Relaxed point defects in Zr3GaO (Cmcm)

Each is one defect in a periodic cell, named by the atoms that it adds and removes. Nearby atoms may have rearranged, and its site needn't be the most stable one. Unless it was free, the lattice is the bulk crystal's, which may come from another functional.

One interstitial H atom (Ga14HO14Zr42), relaxed in LDA with the lattice free:
71
Lattice="0 0 8.5756 12.0538 5.4606 0 24.1076 21.8423 0" pbc="T T T"
Zr 6.874 4.046 0.414
Zr 12.042 9.507 0.415
Zr 15.487 9.507 0.415
Zr 17.206 14.968 0.409
Zr 20.654 14.967 0.414
Zr 25.818 20.414 0.43
Zr 34.43 25.889 0.409
Ga 5.155 2.731 2.139
Zr 8.6 6.071 2.139
Zr 12.045 6.078 2.139
Ga 10.32 8.191 2.139
Ga 13.764 8.2 2.139
Zr 13.764 11.532 2.139
Zr 17.209 11.533 2.139
Ga 15.488 13.648 2.139
Ga 18.931 13.653 2.139
Zr 18.929 16.992 2.139
Zr 22.373 16.994 2.139
Ga 24.095 19.109 2.139
Zr 27.538 22.46 2.139
Ga 32.706 24.574 2.139
Zr 25.818 20.414 3.847
Zr 6.874 4.046 3.863
Zr 12.042 9.507 3.862
Zr 15.487 9.507 3.862
Zr 17.206 14.968 3.868
Zr 20.654 14.967 3.863
Zr 34.43 25.889 3.868
O 8.6 5.472 4.283
O 12.046 5.473 4.281
O 13.764 10.936 4.284
O 17.21 10.934 4.28
O 18.928 16.393 4.283
O 22.373 16.395 4.28
O 27.536 21.855 4.281
Zr 1.711 1.464 4.693
Zr 10.32 6.9 4.701
Zr 15.485 12.362 4.704
Zr 18.934 12.356 4.696
Zr 20.649 17.816 4.696
Zr 24.098 17.823 4.704
Zr 29.262 23.282 4.701
Ga 3.449 2.776 6.426
Zr 8.598 4.87 6.426
Ga 12.026 8.237 6.426
Zr 13.764 10.331 6.426
Zr 17.213 10.345 6.426
Ga 17.223 13.661 6.426
Ga 20.653 13.674 6.426
Zr 18.931 15.791 6.426
Zr 22.37 15.806 6.426
Ga 22.359 19.122 6.426
Ga 25.818 19.139 6.426
Zr 24.075 21.236 6.426
Zr 27.561 21.236 6.426
H 25.818 22.283 6.426
Ga 30.984 24.595 6.426
Zr 15.485 12.362 8.149
Zr 24.098 17.823 8.149
Zr 1.711 1.464 8.16
Zr 10.32 6.9 8.152
Zr 18.934 12.356 8.157
Zr 20.649 17.816 8.157
Zr 29.262 23.282 8.152
O 8.6 5.472 8.57
O 12.046 5.473 8.572
O 13.764 10.936 8.569
O 17.21 10.934 8.572
O 18.928 16.393 8.57
O 22.373 16.395 8.572
O 27.536 21.855 8.572
